Relaxed structures from a DFT study of interstitial Co in B4C (Cm)

They can include metastable forms and reference structures, such as a clean host or a free molecule. Learned potentials proposed many of the starting structures, and made any amorphous part.

A periodic cell (B252C63Co, charge +1, net moment 2 μB), relaxed in r2SCAN:
316
Lattice="1.4589 0 13.2618 -10.6971 -8.391 -4.4211 10.6971 -8.391 4.4211" pbc="T T T"
B -8.318 -9.199 -3.098
B -8.326 -7.45 -3.075
B -5.351 -9.756 -2.14
B -5.378 -7.013 -2.148
B -4.469 -11.188 -1.625
B -8.892 -8.359 -1.625
B -4.504 -5.593 -1.631
B -6.25 -11.188 -1.498
B -6.3 -5.589 -1.518
C -5.244 -8.388 -1.318
B -2.233 -5.598 -0.858
B -2.197 -11.188 -0.839
B -6.586 -8.375 -0.835
C -3.536 -11.188 -0.334
C -7.933 -8.388 -0.345
C -3.562 -5.593 -0.336
C -2.645 -13.983 -0.025
B -4.374 -8.39 0.004
C -2.644 -8.394 -0.025
B -0.043 -5.629 -0.004
C -2.652 -2.797 -0.027
B 0.859 -15.325 0.515
B 0.869 -12.619 0.522
B -3.502 -12.548 0.526
B -3.503 -9.828 0.527
B 0.871 -9.757 0.521
B -7.876 -9.746 0.527
B 0.859 -7.051 0.515
B -7.882 -7.024 0.524
B -3.506 -6.955 0.524
B -3.518 -4.233 0.524
B 0.788 -4.199 0.492
B 0.787 -1.395 0.492
B -2.004 -14.873 1.343
B -1.996 -13.08 1.345
B 2.38 -12.088 1.342
B -6.367 -10.285 1.346
B 2.38 -10.289 1.341
B -1.997 -9.295 1.345
B -2.003 -7.502 1.343
B -6.372 -6.495 1.342
B 2.371 -6.535 1.347
B 2.379 -4.786 1.323
B -2.014 -3.699 1.342
Co 2.071 -2.797 1.323
B -2.014 -1.894 1.342
B -0.588 -15.847 1.433
B -0.574 -12.096 1.43
B -0.574 -10.28 1.431
B -4.947 -9.3 1.433
B -4.949 -7.483 1.433
B -0.588 -6.529 1.432
B -0.614 -4.715 1.438
B -0.613 -0.88 1.438
B 0.933 -15.334 2.276
B -3.432 -12.561 2.275
B 0.942 -12.605 2.271
B 5.321 -12.56 2.271
B -7.805 -9.763 2.276
B -3.433 -9.815 2.276
B 0.943 -9.77 2.269
B 5.32 -9.816 2.272
B -7.809 -7.015 2.272
B -3.433 -6.969 2.272
B 0.932 -7.041 2.277
B 5.319 -6.971 2.272
B -3.443 -4.22 2.275
B 0.879 -4.219 2.308
B 5.345 -4.229 2.281
B 0.879 -1.375 2.309
B -2.56 -13.983 2.791
B 1.819 -11.188 2.788
B -2.56 -8.393 2.791
B 6.193 -8.393 2.79
B 1.804 -5.626 2.797
B -2.568 -2.797 2.788
B 0.021 -11.187 2.899
B -4.355 -8.39 2.904
B 4.397 -8.395 2.903
B -0.005 -5.627 2.913
C 1.067 -13.972 3.102
C -3.302 -11.188 3.1
C 5.446 -11.188 3.098
C -7.678 -8.39 3.098
C 1.067 -8.404 3.102
C -3.306 -5.595 3.098
C 5.453 -5.597 3.104
C 1.069 -2.797 3.141
B -0.275 -13.968 3.583
B -4.644 -11.188 3.578
B 4.103 -11.188 3.574
B -9.021 -8.386 3.576
B -0.275 -8.409 3.583
B 8.464 -8.387 3.563
B -4.649 -5.595 3.575
B 4.111 -5.61 3.586
B -0.284 -2.797 3.583
C -1.614 -13.984 4.082
C -5.983 -11.188 4.08
C 2.765 -11.188 4.08
C -1.614 -8.392 4.082
C 7.135 -8.391 4.085
C -5.987 -5.593 4.079
C 2.764 -5.597 4.076
C -1.621 -2.797 4.081
B 1.943 -13.98 4.42
C 3.676 -13.983 4.394
B -2.43 -11.187 4.418
C -0.696 -11.189 4.391
B 6.31 -11.187 4.42
B -6.808 -8.391 4.419
C -5.076 -8.39 4.393
B 1.943 -8.395 4.42
C 3.676 -8.395 4.394
B 10.654 -8.355 4.417
B -2.441 -5.595 4.422
C -0.71 -5.603 4.4
B 6.323 -5.594 4.425
B 1.95 -2.796 4.449
C 3.688 -2.797 4.401
B -1.558 -12.622 4.942
B 2.816 -12.547 4.943
B -5.934 -9.827 4.944
B -1.557 -9.754 4.941
B 2.815 -9.829 4.944
B 7.18 -9.752 4.944
B -5.935 -6.954 4.94
B -1.567 -7.034 4.947
B 2.817 -6.961 4.944
B 7.189 -7.03 4.946
B -1.564 -4.16 4.946
B 2.819 -4.238 4.948
B -0.052 -15.879 5.763
B 4.324 -13.085 5.762
B -0.045 -12.088 5.758
B -0.044 -10.288 5.758
B -4.423 -9.287 5.761
B 4.323 -9.291 5.762
B -7.379 -7.482 5.849
B -4.428 -7.488 5.761
B 4.326 -7.491 5.762
B -0.052 -6.497 5.764
B -0.051 -4.695 5.763
B 4.33 -3.699 5.766
B -0.052 -0.899 5.763
B 1.37 -14.891 5.851
B 1.374 -13.074 5.851
B -3 -12.097 5.851
B 5.74 -12.096 5.854
B -2.999 -10.279 5.851
B 5.74 -10.28 5.854
B -7.379 -9.302 5.851
B 1.374 -9.301 5.85
B 1.371 -7.484 5.851
B -3.007 -6.504 5.854
B 5.747 -6.502 5.854
B -3.007 -4.686 5.855
B 5.751 -4.684 5.855
B 1.373 -3.708 5.86
B 1.374 -1.885 5.861
B -1.479 -12.61 6.687
B 2.89 -12.562 6.691
B -5.857 -9.814 6.689
B -1.478 -9.766 6.686
B 2.889 -9.813 6.692
B 7.255 -9.764 6.694
B -5.863 -6.966 6.689
B -1.487 -7.018 6.694
B 2.889 -6.969 6.692
B 7.263 -7.015 6.694
B -1.487 -4.172 6.693
B 2.892 -4.222 6.697
B 3.764 -13.985 7.209
B -0.599 -11.188 7.202
B -4.988 -8.388 7.207
B 3.764 -8.392 7.209
B -0.612 -5.596 7.21
B 3.767 -2.797 7.212
B 1.967 -13.983 7.322
B -2.385 -11.188 7.316
B 6.335 -11.187 7.325
B -6.789 -8.387 7.315
B 1.967 -8.391 7.321
B 10.692 -8.358 7.334
B -2.409 -5.595 7.324
B 6.342 -5.594 7.325
B 1.97 -2.797 7.327
C -1.349 -13.981 7.515
C -5.689 -11.188 7.5
C 3.021 -11.188 7.516
C -1.349 -8.395 7.515
C 7.391 -8.39 7.519
C -5.733 -5.593 7.517
C 3.019 -5.595 7.519
C -1.357 -2.797 7.516
B 1.68 -11.188 7.994
B -2.694 -8.38 7.979
B 6.048 -8.39 7.996
B 1.676 -5.599 7.997
C 0.341 -11.188 8.498
C -4.03 -8.384 8.494
C 4.71 -8.392 8.5
C 0.336 -5.595 8.499
B -0.484 -13.984 8.837
C 1.247 -13.986 8.814
B -4.777 -11.188 8.794
C -3.08 -11.188 8.81
B 3.887 -11.187 8.84
C 5.618 -11.189 8.816
C -7.531 -8.363 8.803
B -0.484 -8.391 8.837
C 1.248 -8.391 8.814
B 8.256 -8.389 8.843
C 9.987 -8.383 8.82
B -4.864 -5.59 8.837
C -3.131 -5.593 8.816
B 3.889 -5.592 8.84
C 5.621 -5.596 8.814
B -0.49 -2.796 8.839
C 1.244 -2.797 8.814
B -3.954 -12.635 9.35
B -3.953 -9.741 9.35
B 0.385 -15.42 9.362
B 4.759 -12.624 9.364
B 0.39 -12.548 9.359
B 0.389 -9.828 9.36
B 4.76 -9.752 9.363
B 9.131 -9.825 9.367
B -3.99 -7.027 9.363
B 0.387 -6.956 9.361
B 4.76 -7.031 9.361
B 9.131 -6.951 9.367
B -3.99 -4.156 9.362
B 0.383 -4.234 9.361
B 4.764 -4.158 9.364
B 0.384 -1.36 9.36
B 1.896 -14.885 10.181
B 1.898 -13.084 10.18
B -2.458 -12.09 10.183
B 6.269 -12.088 10.183
B -2.458 -10.286 10.183
B 6.27 -10.288 10.183
B 1.897 -9.292 10.18
B 1.896 -7.491 10.181
B -2.481 -6.495 10.184
B 6.269 -6.497 10.182
B -2.482 -4.693 10.184
B 6.274 -4.699 10.182
B 1.896 -3.699 10.178
B 1.896 -1.895 10.177
B -1.059 -14.891 10.27
B -1.048 -13.077 10.272
B 3.317 -12.097 10.272
B -5.35 -10.269 10.261
B 3.317 -10.279 10.273
B -1.048 -9.299 10.271
B 7.689 -9.299 10.276
B -1.058 -7.485 10.27
B 7.69 -7.481 10.276
B -5.432 -6.491 10.272
B 3.317 -6.503 10.269
B 3.319 -4.683 10.273
B -1.061 -3.706 10.271
B -1.06 -1.888 10.272
B 0.455 -15.402 11.108
B 0.464 -12.561 11.109
B 4.833 -12.609 11.112
B 0.463 -9.815 11.109
B 4.834 -9.766 11.111
B 9.209 -9.812 11.114
B 0.456 -6.974 11.107
B 4.833 -7.019 11.111
B 9.211 -6.967 11.114
B 0.455 -4.223 11.109
B 4.841 -4.171 11.11
B 0.456 -1.371 11.108
B 1.334 -13.982 11.626
B 5.709 -11.188 11.63
B 1.334 -8.395 11.626
B 10.085 -8.39 11.63
B 5.709 -5.598 11.628
B 1.329 -2.797 11.606
B -0.462 -13.981 11.743
B 3.912 -11.187 11.743
B -0.462 -8.394 11.743
B 8.288 -8.389 11.745
B 3.908 -5.597 11.735
B -0.467 -2.796 11.742
C 0.597 -11.188 11.933
C 4.964 -8.392 11.938
C 0.572 -5.6 11.932
B 3.619 -13.972 12.405
B 7.996 -11.188 12.412
B 3.619 -8.404 12.405
B 8.003 -5.606 12.4
B 3.693 -2.797 12.502
C 2.281 -13.975 12.917
C 6.658 -11.188 12.92
C 2.281 -8.4 12.917
C 11.033 -8.39 12.92
C 6.666 -5.601 12.915
C 2.281 -2.797 12.898
C 3.19 -11.189 13.236
C 7.566 -8.393 13.237
C 3.166 -5.622 13.224
B 1.457 -11.187 13.259
B 5.833 -8.394 13.258
B 6.706 -9.83 13.784
B 6.708 -6.958 13.783
B 8.215 -9.292 14.605
B 8.216 -7.49 14.605
B 5.263 -13.071 14.692
B 5.262 -9.305 14.692
B 5.265 -7.494 14.693
B 5.347 -3.717 14.681
C 11.269 -8.385 16.353

A periodic cell (B252C63Co, charge -1), relaxed in r2SCAN:
316
Lattice="1.4589 0 13.2618 -10.6971 -8.391 -4.4211 10.6971 -8.391 4.4211" pbc="T T T"
B -8.266 -9.214 -3.086
B -8.32 -7.467 -3.075
B -5.339 -9.764 -2.136
B -5.373 -7.018 -2.149
B -4.456 -11.189 -1.626
B -8.904 -8.36 -1.625
B -4.499 -5.594 -1.633
B -6.253 -11.188 -1.515
B -6.294 -5.592 -1.521
C -5.229 -8.387 -1.314
B -6.59 -8.408 -0.888
B -2.195 -11.188 -0.844
B -2.215 -5.59 -0.845
C -7.923 -8.389 -0.352
C -3.524 -11.188 -0.323
C -3.554 -5.593 -0.339
C -2.64 -13.985 -0.023
B -4.371 -8.388 0.006
C -2.64 -8.393 -0.023
B -0.007 -5.599 -0.004
C -2.649 -2.798 -0.033
B 0.862 -15.337 0.521
B -3.496 -12.55 0.529
B 0.873 -12.623 0.52
B -3.498 -9.827 0.53
B 0.875 -9.754 0.519
B -7.867 -9.749 0.522
B -7.873 -7.033 0.517
B -3.501 -6.954 0.524
B 0.861 -7.04 0.522
B -3.511 -4.232 0.522
B 0.822 -4.14 0.501
B 0.822 -1.455 0.501
B -1.996 -14.884 1.343
B -1.991 -13.087 1.347
B 2.383 -12.089 1.341
B -6.361 -10.288 1.347
B 2.384 -10.288 1.34
B -1.992 -9.29 1.347
B -1.996 -7.493 1.343
B -6.367 -6.496 1.341
B 2.377 -6.519 1.346
B 2.431 -4.772 1.333
B -2.003 -3.701 1.34
B -2.002 -1.894 1.339
B -0.583 -15.862 1.429
B -0.57 -12.097 1.43
B -0.569 -10.279 1.43
B -4.942 -9.299 1.435
B -4.944 -7.482 1.434
B -0.583 -6.515 1.429
B -0.594 -4.704 1.438
Co 2.134 -2.796 1.436
B -0.594 -0.891 1.437
B 0.933 -15.339 2.27
B -3.427 -12.564 2.277
B 0.946 -12.606 2.271
B 5.324 -12.561 2.269
B -7.799 -9.763 2.274
B -3.428 -9.813 2.277
B 0.948 -9.77 2.269
B 5.323 -9.815 2.27
B -7.804 -7.019 2.269
B -3.429 -6.969 2.272
B 0.932 -7.037 2.27
B 5.325 -6.968 2.271
B -3.437 -4.219 2.271
B 0.903 -4.207 2.295
B 5.358 -4.221 2.286
B 0.902 -1.388 2.296
B -2.554 -13.987 2.791
B 1.822 -11.188 2.787
B -2.554 -8.39 2.791
B 6.198 -8.393 2.788
B 1.793 -5.626 2.796
B -2.563 -2.797 2.787
B 0.024 -11.188 2.897
B -4.351 -8.391 2.907
B 4.402 -8.393 2.9
B 0.007 -5.619 2.91
C 1.075 -13.971 3.1
C -3.301 -11.188 3.102
C 5.45 -11.188 3.095
C -7.672 -8.39 3.1
C 1.076 -8.405 3.1
C -3.303 -5.594 3.098
C 5.468 -5.599 3.107
C 1.079 -2.798 3.158
B 4.107 -5.577 3.533
B -0.269 -13.99 3.569
B -4.643 -11.188 3.585
B 4.108 -11.188 3.571
B -9.015 -8.395 3.577
B -0.269 -8.386 3.569
B 8.482 -8.395 3.576
B -4.645 -5.599 3.574
B -0.274 -2.798 3.554
C -1.606 -13.986 4.081
C -5.981 -11.188 4.086
C 2.771 -11.188 4.079
C -1.605 -8.39 4.08
C 7.143 -8.392 4.082
C -5.983 -5.595 4.079
C 2.773 -5.596 4.069
C -1.613 -2.797 4.076
B 1.949 -13.983 4.417
C 3.682 -13.986 4.393
B -2.428 -11.188 4.421
C -0.692 -11.189 4.391
B 6.315 -11.188 4.42
B -6.803 -8.397 4.425
C -5.071 -8.395 4.398
B 1.949 -8.392 4.416
C 3.682 -8.391 4.393
B -2.435 -5.595 4.421
C -0.704 -5.602 4.397
B 6.326 -5.597 4.427
C 3.697 -2.798 4.404
B 1.957 -2.797 4.451
B -1.555 -12.624 4.942
B 2.822 -12.55 4.942
B -1.553 -9.752 4.941
B 2.82 -9.826 4.942
B 7.188 -9.754 4.942
B -5.93 -6.959 4.941
B -1.562 -7.032 4.945
B 2.826 -6.953 4.937
B 7.195 -7.031 4.946
B -1.559 -4.157 4.939
B 2.828 -4.237 4.944
B -5.934 -9.833 4.96
B -0.049 -15.882 5.761
B 1.377 -14.895 5.847
B 1.379 -13.076 5.848
B 4.329 -13.086 5.761
B -0.041 -12.089 5.757
B -0.04 -10.287 5.757
B -4.43 -9.298 5.776
B 1.379 -9.299 5.848
B 4.328 -9.29 5.761
B -7.373 -7.486 5.849
B -4.425 -7.495 5.764
B 1.377 -7.481 5.847
B 4.331 -7.489 5.762
B -0.049 -6.495 5.761
B -0.047 -4.693 5.761
B 4.335 -3.698 5.769
B -0.048 -0.901 5.762
B -2.997 -12.096 5.856
B 5.744 -12.096 5.852
B -2.996 -10.28 5.856
B 5.745 -10.28 5.852
B -7.379 -9.306 5.859
B -3.004 -6.507 5.854
B 5.753 -6.503 5.855
B -3.002 -4.688 5.852
B 5.755 -4.686 5.856
B 1.382 -3.708 5.86
B 1.383 -1.886 5.861
B -1.474 -12.609 6.688
B 2.895 -12.564 6.69
B -5.87 -9.834 6.718
B -1.474 -9.766 6.687
B 2.893 -9.812 6.691
B 7.261 -9.766 6.691
B -5.86 -6.972 6.689
B -1.484 -7.019 6.692
B 2.894 -6.966 6.689
B 7.267 -7.016 6.694
B -1.485 -4.174 6.687
B 2.897 -4.221 6.697
B 3.768 -13.987 7.208
B -0.595 -11.188 7.201
B -4.99 -8.395 7.212
B 3.768 -8.39 7.208
B -0.609 -5.596 7.206
B 3.771 -2.797 7.215
B 1.972 -13.986 7.319
B -2.382 -11.188 7.325
B 6.341 -11.188 7.321
B -6.789 -8.39 7.322
B 1.972 -8.389 7.319
B 10.704 -8.366 7.331
B -2.407 -5.596 7.321
B 6.346 -5.593 7.328
B 1.974 -2.796 7.326
C -1.346 -13.982 7.515
C -5.746 -11.188 7.545
C 3.025 -11.188 7.515
C -1.346 -8.394 7.515
C 7.394 -8.391 7.519
C -5.733 -5.595 7.518
C 3.025 -5.595 7.521
C -1.36 -2.797 7.507
B 1.684 -11.188 7.993
B -2.691 -8.389 7.985
B 6.052 -8.386 7.995
B 1.683 -5.59 7.998
C 0.347 -11.188 8.498
C -4.025 -8.384 8.494
C 4.714 -8.39 8.5
C 0.34 -5.596 8.494
B -0.479 -13.985 8.837
C 1.253 -13.987 8.812
B -4.79 -11.188 8.807
C -3.072 -11.189 8.814
B 3.892 -11.188 8.839
C 5.623 -11.189 8.814
C -7.523 -8.366 8.804
B -0.479 -8.391 8.837
C 1.253 -8.39 8.812
B 8.263 -8.389 8.842
C 9.993 -8.384 8.818
B -4.862 -5.593 8.838
C -3.129 -5.594 8.814
B 3.894 -5.588 8.846
C 5.626 -5.591 8.819
B -0.493 -2.797 8.829
C 1.242 -2.798 8.806
B 0.391 -15.422 9.361
B -3.961 -12.626 9.356
B 0.395 -12.55 9.36
B 4.764 -12.625 9.363
B -3.96 -9.751 9.355
B 0.393 -9.826 9.361
B 4.765 -9.751 9.362
B 9.137 -9.828 9.361
B -3.988 -7.031 9.363
B 0.392 -6.954 9.36
B 4.765 -7.027 9.364
B 9.136 -6.953 9.366
B -3.989 -4.157 9.362
B 0.381 -4.232 9.354
B 4.764 -4.153 9.38
B 0.382 -1.362 9.353
B 1.902 -14.889 10.181
B 1.902 -13.088 10.18
B -2.451 -12.089 10.187
B 6.273 -12.089 10.182
B -2.451 -10.288 10.186
B 6.274 -10.287 10.181
B 1.901 -9.289 10.18
B 1.902 -7.488 10.181
B -2.478 -6.494 10.182
B 6.271 -6.49 10.185
B -2.481 -4.693 10.178
B 6.268 -4.688 10.197
B 1.892 -3.696 10.175
B 1.892 -1.898 10.174
B -1.053 -14.894 10.268
B -1.043 -13.078 10.271
B 3.322 -12.097 10.271
B 3.322 -10.278 10.271
B -5.358 -10.206 10.276
B -1.044 -9.298 10.271
B 7.695 -9.296 10.272
B -1.053 -7.482 10.269
B 7.693 -7.478 10.275
B -5.434 -6.495 10.273
B 3.323 -6.499 10.27
B 3.319 -4.679 10.28
B -1.066 -3.706 10.258
B -1.066 -1.888 10.259
B 0.462 -15.409 11.11
B 0.469 -12.564 11.108
B 4.837 -12.612 11.112
B 0.468 -9.812 11.109
B 4.838 -9.764 11.112
B 9.211 -9.811 11.109
B 0.462 -6.967 11.109
B 4.836 -7.013 11.111
B 9.214 -6.966 11.112
B 0.447 -4.219 11.097
B 4.828 -4.151 11.137
B 0.448 -1.375 11.096
B 1.339 -13.986 11.626
B 5.713 -11.188 11.628
B 1.339 -8.39 11.626
B 10.087 -8.39 11.627
B 5.707 -5.591 11.633
B 1.313 -2.797 11.595
B -0.457 -13.985 11.742
B 3.916 -11.188 11.741
B -0.457 -8.39 11.742
B 8.289 -8.387 11.742
B 3.908 -5.594 11.743
B -0.473 -2.797 11.723
C 0.601 -11.188 11.929
C 4.963 -8.391 11.939
C 0.582 -5.594 11.933
B 3.621 -13.995 12.415
B 7.998 -11.189 12.412
B 3.62 -8.381 12.414
B 8.006 -5.598 12.407
B 3.693 -2.797 12.775
C 2.281 -13.979 12.918
C 6.66 -11.188 12.919
C 2.281 -8.398 12.918
C 11.037 -8.39 12.915
C 6.671 -5.602 12.915
C 2.211 -2.797 12.854
C 3.195 -11.189 13.234
C 7.567 -8.393 13.236
C 3.173 -5.62 13.225
B 1.461 -11.188 13.258
B 5.835 -8.391 13.259
B 6.707 -9.828 13.784
B 6.71 -6.955 13.783
B 8.215 -9.293 14.599
B 8.219 -7.492 14.603
B 5.268 -13.072 14.692
B 5.267 -9.304 14.691
B 5.263 -7.491 14.695
B 5.338 -3.78 14.697
C 11.279 -8.392 16.354
B 12.149 -8.385 17.678

A periodic cell (B252C63Co, net moment 1 μB), relaxed in r2SCAN:
316
Lattice="1.4589 0 13.2618 -10.6971 -8.391 -4.4211 10.6971 -8.391 4.4211" pbc="T T T"
B -8.314 -9.226 -3.094
B -8.321 -7.468 -3.077
B -5.332 -9.76 -2.133
B -5.374 -7.016 -2.147
B -4.446 -11.188 -1.619
B -8.893 -8.365 -1.627
B -4.5 -5.594 -1.632
B -6.222 -11.188 -1.492
B -6.296 -5.592 -1.518
C -5.235 -8.387 -1.313
B -2.222 -5.591 -0.852
B -2.185 -11.188 -0.837
B -6.583 -8.388 -0.847
C -3.518 -11.188 -0.323
C -7.927 -8.391 -0.347
C -3.557 -5.594 -0.337
C -2.639 -13.984 -0.022
B -4.369 -8.389 0.007
C -2.639 -8.393 -0.022
B -0.025 -5.605 -0.003
C -2.652 -2.798 -0.032
B 0.866 -15.338 0.517
B 0.874 -12.623 0.523
B -3.495 -12.549 0.531
B -3.496 -9.827 0.532
B 0.875 -9.754 0.522
B -7.869 -9.75 0.526
B -7.877 -7.03 0.523
B -3.501 -6.954 0.526
B 0.864 -7.038 0.517
B -3.515 -4.232 0.524
B 0.797 -4.153 0.494
B 0.797 -1.44 0.494
B -1.996 -14.88 1.345
B -1.991 -13.085 1.349
B 2.383 -12.089 1.343
B -6.362 -10.287 1.349
B 2.384 -10.288 1.343
B -1.991 -9.292 1.349
B -1.996 -7.497 1.345
B -6.368 -6.497 1.343
B 2.376 -6.518 1.344
B 2.384 -4.76 1.326
B -2.01 -3.7 1.342
B -2.01 -1.895 1.342
B -0.581 -15.857 1.432
B -0.57 -12.097 1.431
B -0.569 -10.28 1.431
B -4.941 -9.3 1.437
B -4.944 -7.483 1.436
B -0.582 -6.52 1.431
B -0.605 -4.707 1.441
Co 2.129 -2.797 1.411
B -0.605 -0.887 1.44
B 0.936 -15.342 2.275
B -3.427 -12.563 2.279
B 0.946 -12.607 2.272
B 5.322 -12.562 2.271
B -7.8 -9.764 2.277
B -3.428 -9.813 2.28
B 0.947 -9.769 2.271
B 5.321 -9.814 2.272
B -7.805 -7.019 2.273
B -3.429 -6.969 2.274
B 0.935 -7.034 2.276
B 5.324 -6.97 2.273
B -3.441 -4.219 2.274
B 0.885 -4.211 2.303
B 5.364 -4.225 2.29
B 0.884 -1.384 2.304
B -2.554 -13.986 2.794
B 1.822 -11.188 2.789
B -2.555 -8.391 2.794
B 6.197 -8.393 2.79
B 1.804 -5.621 2.794
B -2.568 -2.797 2.788
B 0.024 -11.188 2.9
B -4.351 -8.391 2.909
B 4.401 -8.393 2.903
B 0 -5.621 2.911
C 1.073 -13.975 3.101
C -3.301 -11.188 3.104
C 5.447 -11.188 3.096
C -7.674 -8.391 3.102
C 1.073 -8.401 3.101
C -3.304 -5.595 3.099
C 5.462 -5.599 3.108
C 1.067 -2.798 3.157
B -0.269 -13.979 3.578
B -4.642 -11.188 3.586
B 4.106 -11.188 3.574
B -9.016 -8.393 3.579
B -0.269 -8.398 3.578
B 8.475 -8.395 3.569
B -4.646 -5.598 3.577
B 4.114 -5.598 3.574
B -0.285 -2.798 3.578
C -1.607 -13.985 4.084
C -5.982 -11.188 4.085
C 2.769 -11.188 4.082
C -1.607 -8.392 4.083
C 7.14 -8.392 4.084
C -5.984 -5.595 4.081
C 2.77 -5.594 4.074
C -1.623 -2.797 4.08
B 1.947 -13.983 4.419
C 3.68 -13.986 4.394
B -2.427 -11.188 4.422
C -0.692 -11.189 4.393
B 6.312 -11.188 4.42
B -6.804 -8.397 4.426
C -5.072 -8.396 4.4
B 1.947 -8.392 4.419
C 3.68 -8.392 4.395
B 10.672 -8.379 4.417
B -2.438 -5.596 4.423
C -0.706 -5.603 4.399
B 6.328 -5.595 4.428
C 3.699 -2.798 4.405
B 1.956 -2.797 4.451
B -1.555 -12.623 4.945
B 2.82 -12.549 4.944
B -1.553 -9.753 4.944
B 2.819 -9.827 4.944
B 7.184 -9.754 4.944
B -5.931 -6.959 4.943
B -1.563 -7.034 4.948
B 2.821 -6.956 4.943
B 7.195 -7.031 4.948
B -1.563 -4.16 4.944
B 2.827 -4.236 4.948
B -5.934 -9.833 4.958
B -0.05 -15.881 5.763
B 4.327 -13.087 5.762
B -0.04 -12.089 5.759
B -0.04 -10.288 5.758
B -4.428 -9.298 5.776
B 4.326 -9.29 5.763
B -4.426 -7.496 5.765
B 4.33 -7.489 5.764
B -0.05 -6.496 5.763
B -0.048 -4.694 5.762
B 4.335 -3.699 5.771
B -0.049 -0.901 5.763
B 1.375 -14.894 5.851
B 1.378 -13.077 5.85
B -2.996 -12.096 5.857
B 5.741 -12.097 5.854
B -2.996 -10.28 5.857
B 5.742 -10.28 5.854
B -7.38 -9.307 5.858
B 1.378 -9.299 5.85
B -7.375 -7.486 5.851
B 1.375 -7.481 5.851
B -3.006 -6.508 5.855
B 5.753 -6.502 5.857
B -3.004 -4.689 5.855
B 5.756 -4.685 5.858
B 1.38 -3.708 5.862
B 1.38 -1.886 5.862
B -1.474 -12.61 6.69
B 2.894 -12.564 6.691
B -5.868 -9.832 6.713
B -1.472 -9.766 6.689
B 2.893 -9.812 6.692
B 7.257 -9.766 6.694
B -5.861 -6.971 6.691
B -1.484 -7.018 6.694
B 2.893 -6.966 6.693
B 7.267 -7.016 6.696
B -1.486 -4.174 6.69
B 2.896 -4.221 6.699
B 3.767 -13.987 7.21
B -0.592 -11.188 7.203
B -4.99 -8.395 7.212
B 3.767 -8.39 7.21
B -0.61 -5.596 7.208
B 3.77 -2.797 7.217
B 1.972 -13.986 7.322
B -2.376 -11.187 7.322
B 6.337 -11.188 7.324
B -6.788 -8.392 7.319
B 1.971 -8.389 7.322
B 10.697 -8.364 7.332
B -2.408 -5.596 7.324
B 6.347 -5.593 7.33
B 1.973 -2.797 7.328
C -1.346 -13.982 7.517
C -5.736 -11.188 7.544
C 3.026 -11.188 7.516
C -1.346 -8.394 7.517
C 7.393 -8.391 7.52
C -5.731 -5.595 7.518
C 3.023 -5.595 7.523
C -1.361 -2.797 7.508
B 1.685 -11.188 7.995
B -2.691 -8.384 7.984
B 6.051 -8.387 7.998
B 1.681 -5.593 8.001
C 0.348 -11.188 8.5
C -4.026 -8.385 8.497
C 4.713 -8.39 8.502
C 0.338 -5.596 8.496
B -0.479 -13.985 8.839
C 1.253 -13.988 8.814
B -4.765 -11.188 8.792
C -3.069 -11.189 8.813
B 3.891 -11.188 8.841
C 5.621 -11.189 8.816
C -7.522 -8.37 8.806
B -0.479 -8.391 8.839
C 1.252 -8.39 8.814
B 8.259 -8.388 8.844
C 9.991 -8.384 8.82
B -4.863 -5.593 8.839
C -3.13 -5.595 8.816
B 3.892 -5.587 8.847
C 5.625 -5.591 8.821
B -0.495 -2.797 8.831
C 1.24 -2.798 8.808
B 0.39 -15.422 9.362
B -3.95 -12.633 9.359
B 0.396 -12.55 9.361
B 4.762 -12.625 9.365
B 0.395 -9.826 9.362
B 4.764 -9.751 9.364
B 9.133 -9.826 9.365
B -3.949 -9.745 9.357
B -3.988 -7.03 9.364
B 0.391 -6.954 9.362
B 4.764 -7.027 9.365
B 9.135 -6.952 9.368
B -3.991 -4.158 9.363
B 0.379 -4.233 9.355
B 4.764 -4.152 9.379
B 0.38 -1.361 9.354
B 1.901 -14.89 10.182
B 1.903 -13.088 10.181
B -2.446 -12.091 10.188
B 6.273 -12.089 10.183
B -2.446 -10.286 10.187
B 6.273 -10.288 10.183
B 1.903 -9.289 10.182
B 1.902 -7.487 10.182
B -2.478 -6.495 10.184
B 6.271 -6.49 10.186
B -2.483 -4.694 10.18
B 6.269 -4.688 10.196
B 1.89 -3.697 10.176
B 1.89 -1.898 10.176
B -1.053 -14.893 10.271
B -1.04 -13.078 10.274
B 3.321 -12.098 10.273
B -5.325 -10.275 10.28
B 3.322 -10.278 10.273
B -1.041 -9.298 10.274
B 7.692 -9.296 10.275
B -1.053 -7.483 10.271
B 7.692 -7.478 10.277
B -5.431 -6.497 10.273
B 3.321 -6.499 10.272
B 3.317 -4.678 10.281
B -1.069 -3.706 10.26
B -1.068 -1.888 10.261
B 0.461 -15.408 11.111
B 0.471 -12.564 11.11
B 4.837 -12.611 11.113
B 0.47 -9.812 11.111
B 4.838 -9.765 11.113
B 9.209 -9.812 11.112
B 0.462 -6.968 11.11
B 4.835 -7.014 11.113
B 9.213 -6.967 11.114
B 0.444 -4.219 11.098
B 4.831 -4.153 11.133
B 0.445 -1.375 11.097
B 1.34 -13.987 11.628
B 5.712 -11.188 11.63
B 1.34 -8.39 11.628
B 10.087 -8.39 11.629
B 5.708 -5.591 11.633
B 1.307 -2.797 11.596
B -0.456 -13.984 11.745
B 3.916 -11.188 11.743
B -0.456 -8.391 11.745
B 8.289 -8.388 11.745
B 3.91 -5.592 11.74
B -0.477 -2.797 11.725
C 0.607 -11.188 11.93
C 4.965 -8.39 11.939
C 0.578 -5.594 11.933
B 3.622 -13.986 12.409
B 7.996 -11.188 12.414
B 3.622 -8.39 12.409
B 8.006 -5.602 12.405
B 3.69 -2.798 12.733
C 2.285 -13.981 12.92
C 6.659 -11.188 12.922
C 2.284 -8.396 12.92
C 11.035 -8.389 12.917
C 6.67 -5.601 12.918
C 2.212 -2.797 12.858
C 3.195 -11.189 13.237
C 7.567 -8.392 13.237
C 3.175 -5.617 13.226
B 1.463 -11.188 13.259
B 5.834 -8.391 13.26
B 6.705 -9.828 13.785
B 6.71 -6.956 13.785
B 8.213 -9.292 14.601
B 8.219 -7.491 14.606
B 5.265 -13.075 14.694
B 5.264 -9.302 14.693
B 5.266 -7.488 14.695
B 5.372 -3.712 14.701
C 11.275 -8.392 16.354
